Relaxed surfaces of Sr2Hf3N5 (R-3m)

Miller indices refer to the conventional cell with roughly a = 3.3 Å, c = 86.7 Å. A slab's termination, or an adsorbate's site, needn't be the most stable one. Unless it was free, the lattice is the bulk crystal's, which may come from another functional.

A (0001) slab with Hf2N2 beyond the crystal's formula (20 Hf, 32 N and 12 Sr atoms), relaxed in r2SCAN:
64
Lattice="3.3029 0 0 0 5.7208 0 0 0 61.431" pbc="T T F"
Sr 0 5.597 7.835
N 1.651 0.892 9.541
N 0 3.873 9.678
Hf 0 1.944 10.548
Hf 1.651 4.747 10.677
N 0 0.028 12.021
N 1.651 2.84 11.988
Hf 1.651 0.959 13.326
Hf 0 3.805 13.353
N 0 1.913 14.443
N 1.651 4.764 14.444
Sr 0 0.002 16.253
Sr 1.651 2.862 16.261
N 1.651 0.954 18.071
N 0 3.816 18.072
Hf 0 1.907 19.177
Hf 1.651 4.768 19.177
N 0 0.002 20.518
N 1.651 2.86 20.518
Hf 1.651 0.956 21.863
Hf 0 3.816 21.864
N 0 1.908 22.958
N 1.651 4.767 22.956
Sr 0 0.001 24.826
Sr 1.651 2.861 24.825
N 1.651 0.954 26.554
N 0 3.814 26.556
Hf 0 1.907 27.757
Hf 1.651 4.768 27.757
N 0 0.001 28.925
N 1.651 2.86 28.925
Sr 1.651 0.953 30.715
Sr 0 3.814 30.716
N 0 1.907 32.506
N 1.651 4.767 32.506
Hf 0 -0.001 33.674
Hf 1.651 2.86 33.674
N 1.651 0.953 34.875
N 0 3.814 34.877
Sr 0 1.906 36.606
Sr 1.651 4.767 36.605
N 0 0 38.475
N 1.651 2.859 38.473
Hf 1.651 0.951 39.567
Hf 0 3.812 39.568
N 0 1.908 40.913
N 1.651 4.766 40.913
Hf 1.651 2.86 42.254
Hf 0 5.72 42.254
N 1.651 0.952 43.359
N 0 3.813 43.36
Sr 0 1.906 45.17
Sr 1.651 4.765 45.178
N 0 0.003 46.987
N 1.651 2.855 46.988
Hf 1.651 0.962 48.078
Hf 0 3.808 48.105
N 0 1.927 49.443
N 1.651 4.739 49.41
Hf 0 0.02 50.754
Hf 1.651 2.823 50.883
N 1.651 0.895 51.753
N 0 3.875 51.89
Sr 1.651 4.891 53.596

A (0001) slab (12 Hf, 20 N and 8 Sr atoms), relaxed in r2SCAN:
40
Lattice="3.3029 0 0 0 5.7208 0 0 0 44.3035" pbc="T T F"
Sr 0 5.596 7.787
N 1.651 0.89 9.496
N 0 3.871 9.632
Hf 0 1.944 10.501
Hf 1.651 4.748 10.63
N 1.651 2.839 11.943
N 0 0.025 11.976
Hf 1.651 0.955 13.288
Hf 0 3.8 13.314
N 0 1.911 14.389
N 1.651 4.762 14.39
Sr 0 0 16.259
Sr 1.651 2.859 16.267
N 1.651 0.952 17.993
N 0 3.813 17.993
Hf 0 1.907 19.193
Hf 1.651 4.768 19.193
N 0 0 20.362
N 1.651 2.86 20.363
Sr 1.651 0.953 22.152
Sr 0 3.814 22.152
N 0 1.907 23.942
N 1.651 4.768 23.941
Hf 0 0 25.11
Hf 1.651 2.86 25.111
N 1.651 0.955 26.311
N 0 3.814 26.311
Sr 0 1.907 28.044
Sr 1.651 4.768 28.036
N 1.651 2.866 29.913
N 0 5.717 29.915
Hf 1.651 0.952 31.016
Hf 0 3.827 30.989
N 0 1.882 32.328
N 1.651 4.789 32.36
Hf 1.651 2.88 33.673
Hf 0 5.684 33.802
N 0 3.757 34.672
N 1.651 1.017 34.808
Sr 0 2.032 36.516

A (0001) slab with Sr beyond the crystal's formula (6 Hf, 10 N and 5 Sr atoms), relaxed in r2SCAN:
21
Lattice="3.3029 0 0 -1.6514 2.8604 0 0 0 44.3035" pbc="T T F"
Sr 0 0 7.789
N 1.651 0.953 9.44
Hf 0 1.907 10.665
N 0 0 11.839
Sr 1.651 0.953 13.579
N 0 1.907 15.451
Hf 0 0 16.542
N 1.651 0.953 17.888
Hf 0 1.907 19.232
N 0 0 20.337
Sr 1.651 0.953 22.152
N 0 1.907 23.967
Hf 0 0 25.072
N 1.651 0.953 26.416
Hf 0 1.907 27.761
N 0 0 28.852
Sr 1.651 0.953 30.724
N 0 1.907 32.465
Hf 0 0 33.638
N 1.651 0.953 34.863
Sr 0 1.907 36.514

A (0001) slab with Hf2N4Sr3 beyond the crystal's formula (8 Hf, 14 N and 7 Sr atoms), relaxed in r2SCAN:
29
Lattice="3.3029 0 0 -1.6514 2.8604 0 0 0 56.0794" pbc="T T F"
Sr 0 0 7.764
N 1.651 0.953 9.396
Hf 0 1.907 10.642
N 0 0 11.788
Sr 1.651 0.953 13.586
N 0 1.907 15.378
Hf 0 0 16.54
N 1.651 0.953 17.748
Sr 0 1.907 19.469
N 0 0 21.343
Hf 1.651 0.953 22.437
N 0 1.907 23.781
Hf 0 0 25.12
N 1.651 0.953 26.23
Sr 0 1.907 28.04
N 0 0 29.85
Hf 1.651 0.953 30.959
N 0 1.907 32.298
Hf 0 0 33.643
N 1.651 0.953 34.736
Sr 0 1.907 36.61
N 0 0 38.332
Hf 1.651 0.953 39.539
N 0 1.907 40.701
Sr 0 0 42.493
N 1.651 0.953 44.292
Hf 0 1.907 45.438
N 0 0 46.683
Sr 1.651 0.953 48.315

A (0001) slab with HfNSr beyond the crystal's formula (10 Hf, 16 N and 7 Sr atoms), relaxed in r2SCAN:
33
Lattice="3.3029 0 0 -1.6514 2.8604 0 0 0 61.431" pbc="T T F"
Sr 0 0 7.821
N 1.651 0.953 9.54
Hf 0 1.907 10.668
N 0 0 12.011
Hf 1.651 0.953 13.34
N 0 1.907 14.444
Sr 0 0 16.264
N 1.651 0.953 18.072
Hf 0 1.907 19.176
N 0 0 20.521
Hf 1.651 0.953 21.865
N 0 1.907 22.955
Sr 0 0 24.831
N 1.651 0.953 26.555
Hf 0 1.907 27.759
N 0 0 28.926
Sr 1.651 0.953 30.716
N 0 1.907 32.505
Hf 0 0 33.672
N 1.651 0.953 34.876
Sr 0 1.907 36.6
N 0 0 38.476
Hf 1.651 0.953 39.566
N 0 1.907 40.91
Hf 0 0 42.255
N 1.651 0.953 43.359
Sr 0 1.907 45.167
N 0 0 46.987
Hf 1.651 0.953 48.091
N 0 1.907 49.42
Hf 0 0 50.763
N 1.651 0.953 51.891
Sr 0 1.907 53.61
